Relaxed surfaces of Al2Si11P24Be11 (P1)

Miller indices refer to the conventional cell with roughly a = 6.3 Å, b = 6.3 Å, c = 22.0 Å, alpha = 90.0°, beta = 90.0°, gamma = 109.3°. A slab's termination, or an adsorbate's site, needn't be the most stable one. Unless it was free, the lattice is the bulk crystal's, which may come from another functional.

A (001) slab (2 Al, 11 Be, 24 P and 11 Si atoms), relaxed in r2SCAN with the first 24 atoms held:
48
Lattice="6.2896 0 0 2.0729 5.9394 0 0 0 34.0874" pbc="T T F"
P 6.243 2.255 12.643
Be 4.169 2.964 12.592
P 4.191 5.152 12.581
Si 2.081 5.939 12.65
P 3.105 2.259 14.361
Be 1.034 2.964 14.414
Si 5.211 5.939 14.433
P 7.332 5.151 14.481
P 6.301 2.186 16.173
Si 4.178 2.968 16.224
Be 8.358 5.939 16.236
P 4.137 5.23 16.277
Si 7.325 2.969 18.033
P 7.285 5.23 17.984
Be 5.216 5.937 18.032
P 3.157 2.185 18.074
Be 4.18 2.97 19.84
P 4.196 5.157 19.779
Si 2.074 5.938 19.838
P 6.25 2.261 19.884
Si 3.145 0 21.634
P 3.111 2.262 21.599
Be 1.04 2.968 21.651
P 7.34 5.156 21.684
P 7.49 5.202 6.693
P 3.218 2.433 6.974
Al 3.477 0.184 7.376
Be 1.315 3.262 7.432
Al 8.333 5.887 8.738
P 6.315 2.315 8.888
Si 4.14 2.986 8.895
P 4.241 5.206 9.064
Be 3.123 0.016 10.845
P 3.182 2.195 10.82
Si 1.054 2.946 10.803
P 7.255 5.212 10.812
Be 6.291 0.011 23.437
P 6.325 2.196 23.406
Si 4.197 2.965 23.439
P 4.151 5.229 23.502
P 7.244 5.227 25.229
P 3.164 2.174 25.291
Si 1.049 2.972 25.284
Be 5.17 5.934 25.327
Si 0.366 0.127 26.639
Be 4.421 3.176 26.667
P 6.343 2.271 27.161
P 4.29 5.206 27.265

A (110) slab (6 Al, 33 Be, 72 P and 33 Si atoms), relaxed in r2SCAN with the first 48 atoms held:
144
Lattice="10.2571 0 0 0.0064 21.8597 0 0 0 23.181" pbc="T T F"
P 8.912 1.911 10.643
P 8.966 16.257 10.642
P 3.929 19.961 10.602
P 3.85 1.88 10.748
Si 0.006 3.721 10.703
Be 5.115 3.662 10.696
P 3.84 5.431 10.654
P 8.96 5.552 10.744
Si 5.125 7.294 10.697
Be 10.253 7.306 10.696
P 3.839 9.145 10.745
P 8.968 9.055 10.652
Be 5.128 10.911 10.697
Si 10.258 10.909 10.7
P 3.846 12.669 10.655
P 8.969 12.754 10.744
Si 5.134 14.531 10.698
Be 10.259 14.512 10.698
Si 0.042 18.074 10.733
Be 5.157 18.145 10.675
Al 0.011 21.818 10.728
Si 5.113 21.843 10.659
P 3.846 16.384 10.753
P 8.977 19.89 10.787
Be 2.546 1.908 12.494
Si 7.682 1.861 12.543
P 6.396 3.713 12.474
Si 2.558 5.503 12.516
Be 7.687 5.485 12.522
P 1.271 7.348 12.471
Be 2.561 9.103 12.52
Si 7.691 9.104 12.518
P 6.405 10.954 12.474
Si 2.564 12.704 12.519
Be 7.695 12.722 12.523
P 1.277 14.544 12.471
Be 2.563 16.293 12.515
Si 7.709 16.338 12.519
P 6.418 18.198 12.485
Al 2.58 19.934 12.485
Be 7.748 19.943 12.542
P 6.505 21.794 12.455
P 1.384 0.114 12.579
P 1.271 3.652 12.566
P 6.403 7.243 12.564
P 1.277 10.85 12.565
P 6.411 14.483 12.566
P 1.283 18.013 12.568
P 3.694 19.859 6.75
P 9.052 19.989 6.773
P 8.883 1.865 6.875
P 3.66 1.954 6.907
P 3.724 5.568 6.851
P 8.873 9.148 6.875
P 3.732 12.75 6.866
P 3.734 16.268 6.948
P 8.91 16.421 6.88
P 8.903 5.452 6.984
P 3.766 9.088 6.979
P 8.907 12.716 6.981
Si 9.903 0.033 7.37
Be 10.024 18.156 7.422
Al 4.795 21.779 7.382
Be 9.939 3.597 7.466
Si 4.769 3.83 7.473
Be 4.817 7.272 7.472
Si 9.894 7.384 7.497
Be 9.951 10.876 7.472
Si 4.767 11.003 7.501
Be 4.812 14.455 7.47
Si 9.906 14.642 7.499
Si 4.804 18.127 7.467
Be 7.725 1.874 8.769
P 1.288 3.713 8.844
Be 2.613 5.448 8.825
P 6.42 7.349 8.845
Be 7.743 9.07 8.823
P 1.296 10.959 8.85
Be 2.619 12.688 8.827
P 6.421 14.553 8.838
Be 7.74 16.271 8.808
Be 2.676 19.941 8.81
Al 7.768 19.964 8.753
P 1.404 21.768 8.766
P 6.506 0.101 8.89
Si 2.556 1.851 8.881
P 6.435 3.615 8.906
Si 7.688 5.491 8.858
P 1.327 7.212 8.914
Si 2.566 9.097 8.864
P 6.457 10.825 8.914
Si 7.698 12.703 8.862
P 1.333 14.454 8.919
Si 2.577 16.334 8.872
P 6.466 18.03 8.861
P 1.326 18.215 8.862
P 3.821 1.875 14.285
P 9.013 5.399 14.3
P 3.884 9.028 14.297
P 9.025 12.643 14.298
P 3.903 16.265 14.297
P 9.074 19.938 14.297
P 8.985 1.869 14.381
Be 0.027 3.619 14.4
Si 5.134 3.702 14.371
P 3.849 5.549 14.371
Be 5.17 7.273 14.399
Si 10.252 7.282 14.352
P 8.989 9.146 14.364
Be 0.048 10.88 14.394
Si 5.128 10.904 14.356
P 3.862 12.766 14.366
Be 5.177 14.496 14.402
Si 10.256 14.535 14.354
P 8.977 16.391 14.384
Be 0.054 18.133 14.366
Si 5.205 18.11 14.448
P 3.895 19.939 14.444
Si 10.254 21.835 14.357
Al 5.255 21.846 14.56
Be 2.236 5.433 15.743
Si 7.317 5.59 15.711
Be 7.383 9.054 15.733
Si 2.192 9.205 15.714
Be 2.254 12.695 15.741
Si 7.329 12.791 15.711
Si 2.214 16.463 15.712
Be 7.408 1.822 15.81
Si 2.144 1.931 15.752
Be 7.38 16.251 15.78
Be 2.27 19.948 15.772
Al 7.413 20.045 15.905
P 6.338 3.673 16.243
P 1.2 7.277 16.232
P 6.339 10.871 16.231
P 1.213 14.535 16.228
P 1.226 21.837 16.243
P 6.3 7.35 16.34
P 1.176 10.969 16.34
P 6.342 18.027 16.334
P 1.177 18.222 16.334
P 1.144 3.717 16.351
P 6.298 14.53 16.353
P 6.41 0.146 16.549

A (100) slab (4 Al, 22 Be, 48 P and 22 Si atoms), relaxed in r2SCAN with the first 48 atoms held:
96
Lattice="6.2907 0 0 0.0058 21.8597 0 0 0 23.6517" pbc="T T F"
P 3.037 1.899 9.976
P 0.042 3.846 10.048
P 6.281 7.316 9.966
P 3.136 9.19 9.973
P 0.045 11.01 10.044
P 3.194 12.715 10.043
P 6.287 14.512 9.964
P 3.14 16.428 9.97
P 0.052 18.207 10.042
P 3.193 5.476 10.052
P 3.187 19.979 10.053
P 6.257 21.745 10.118
Si 2.104 0.016 10.708
Al 5.227 1.926 10.731
Be 2.079 3.714 10.747
Be 5.258 5.566 10.746
Be 2.115 10.948 10.75
Si 2.117 14.565 10.749
Si 5.263 16.356 10.746
Be 2.125 18.197 10.742
Be 5.26 19.951 10.721
Si 2.11 7.328 10.753
Si 5.26 9.155 10.751
Be 5.263 12.756 10.75
P 5.244 5.602 12.926
P 2.102 10.904 12.938
P 5.248 12.804 12.936
P 2.11 18.146 12.934
P 5.289 19.948 12.898
P 2.01 0.065 12.978
P 2.098 3.661 12.953
P 2.15 7.376 13.015
P 5.301 9.105 13.012
P 2.156 14.615 13.011
P 5.308 16.307 13.008
P 5.319 1.969 13.05
Al 4.232 0.04 13.749
Si 1.065 5.521 13.729
Be 4.222 7.346 13.72
Be 1.079 9.137 13.724
Si 4.225 10.95 13.722
Si 1.079 12.755 13.719
Be 4.226 14.552 13.717
Be 1.085 16.374 13.72
Si 4.222 18.138 13.729
Si 1.101 19.998 13.735
Be 1.047 1.916 13.769
Si 4.209 3.785 13.771
P 4.672 3.712 6.846
P 1.422 5.453 6.818
P 1.352 19.894 6.809
P 4.467 21.793 6.781
P 4.371 10.896 6.914
P 1.209 12.709 6.883
P 4.39 18.175 6.963
Be 3.739 1.854 7.115
P 4.533 7.333 7.482
P 1.313 9.031 7.452
P 4.393 14.59 7.465
P 1.262 16.268 7.458
Be 0.334 7.171 7.591
Be 3.404 9.156 7.716
Be 0.193 14.435 7.673
Be 3.351 16.431 7.695
Si 3.403 20.04 7.739
Si 3.448 5.403 7.775
Si 0.149 10.949 7.778
Si 3.271 12.666 7.755
Si 0.18 18.205 7.77
Al 0.278 21.746 7.777
P 1.8 1.864 7.888
Si 0.404 3.775 7.864
P 4.243 7.408 15.92
P 1.074 9.118 15.932
P 4.18 14.634 15.936
P 1.159 16.421 15.943
P 0.905 1.823 15.986
P 1.069 5.561 15.997
P 4.224 10.969 15.995
P 1.104 12.735 16.008
P 4.231 18.166 15.997
P 1.09 20.027 15.993
P 4.264 3.864 16.057
Be 0.071 3.719 16.235
Be 3.159 5.665 16.222
Be 0.033 10.898 16.22
Be 3.222 12.804 16.218
Be 0.045 18.185 16.214
P 4.283 21.751 16.162
Al 3.135 1.866 16.296
Be 3.18 19.981 16.255
Si 0.015 14.619 16.542
Si 3.141 9.148 16.875
Si 6.283 7.37 16.985
Si 3.191 16.397 17.087
Si 0.105 21.822 17.118

A (100) slab (4 Al, 22 Be, 48 P and 22 Si atoms), relaxed in r2SCAN with the first 48 atoms held:
96
Lattice="6.2907 0 0 0.0058 21.8597 0 0 0 23.6517" pbc="T T F"
P 3.037 1.899 9.976
P 0.042 3.846 10.048
P 6.281 7.316 9.966
P 3.136 9.19 9.973
P 0.045 11.01 10.044
P 3.194 12.715 10.043
P 6.287 14.512 9.964
P 3.14 16.428 9.97
P 0.052 18.207 10.042
P 3.193 5.476 10.052
P 3.187 19.979 10.053
P 6.257 21.745 10.118
Si 2.104 0.016 10.708
Al 5.227 1.926 10.731
Be 2.079 3.714 10.747
Be 5.258 5.566 10.746
Be 2.115 10.948 10.75
Si 2.117 14.565 10.749
Si 5.263 16.356 10.746
Be 2.125 18.197 10.742
Be 5.26 19.951 10.721
Si 2.11 7.328 10.753
Si 5.26 9.155 10.751
Be 5.263 12.756 10.75
P 5.244 5.602 12.926
P 2.102 10.904 12.938
P 5.248 12.804 12.936
P 2.11 18.146 12.934
P 5.289 19.948 12.898
P 2.01 0.065 12.978
P 2.098 3.661 12.953
P 2.15 7.376 13.015
P 5.301 9.105 13.012
P 2.156 14.615 13.011
P 5.308 16.307 13.008
P 5.319 1.969 13.05
Al 4.232 0.04 13.749
Si 1.065 5.521 13.729
Be 4.222 7.346 13.72
Be 1.079 9.137 13.724
Si 4.225 10.95 13.722
Si 1.079 12.755 13.719
Be 4.226 14.552 13.717
Be 1.085 16.374 13.72
Si 4.222 18.138 13.729
Si 1.101 19.998 13.735
Be 1.047 1.916 13.769
Si 4.209 3.785 13.771
P 4.676 3.718 6.846
P 1.428 5.461 6.824
P 1.36 19.898 6.808
P 4.474 21.8 6.789
P 4.384 10.901 6.915
P 1.225 12.714 6.887
P 4.4 18.178 6.966
Be 3.738 1.859 7.11
P 1.326 9.04 7.448
P 4.407 14.593 7.44
P 4.543 7.338 7.477
P 1.276 16.271 7.45
Be 0.343 7.18 7.602
Be 3.415 9.162 7.717
Be 0.203 14.442 7.67
Be 3.364 16.431 7.695
Si 3.409 20.04 7.741
Si 3.456 5.41 7.777
Si 0.162 10.955 7.776
Si 3.288 12.674 7.759
Si 0.191 18.205 7.769
Al 0.288 21.746 7.779
P 1.804 1.869 7.891
Si 0.408 3.78 7.864
P 4.269 7.384 15.934
P 1.057 9.103 15.933
P 4.195 14.625 15.93
P 1.144 16.397 15.937
P 0.907 1.816 15.986
P 1.072 5.553 15.997
P 4.234 10.981 16
P 1.097 12.743 16.003
P 4.231 18.158 15.996
P 1.09 20.018 15.992
P 4.267 3.855 16.058
Be 0.074 3.71 16.235
Be 3.16 5.649 16.228
Be 0.05 10.906 16.223
Be 3.208 12.814 16.221
Be 0.048 18.167 16.213
P 4.284 21.742 16.161
Al 3.136 1.855 16.297
Be 3.18 19.97 16.254
Si 0.01 14.612 16.661
Si 3.145 9.141 16.765
Si 0.014 7.349 17.035
Si 3.179 16.381 17.055
Si 0.107 21.811 17.116
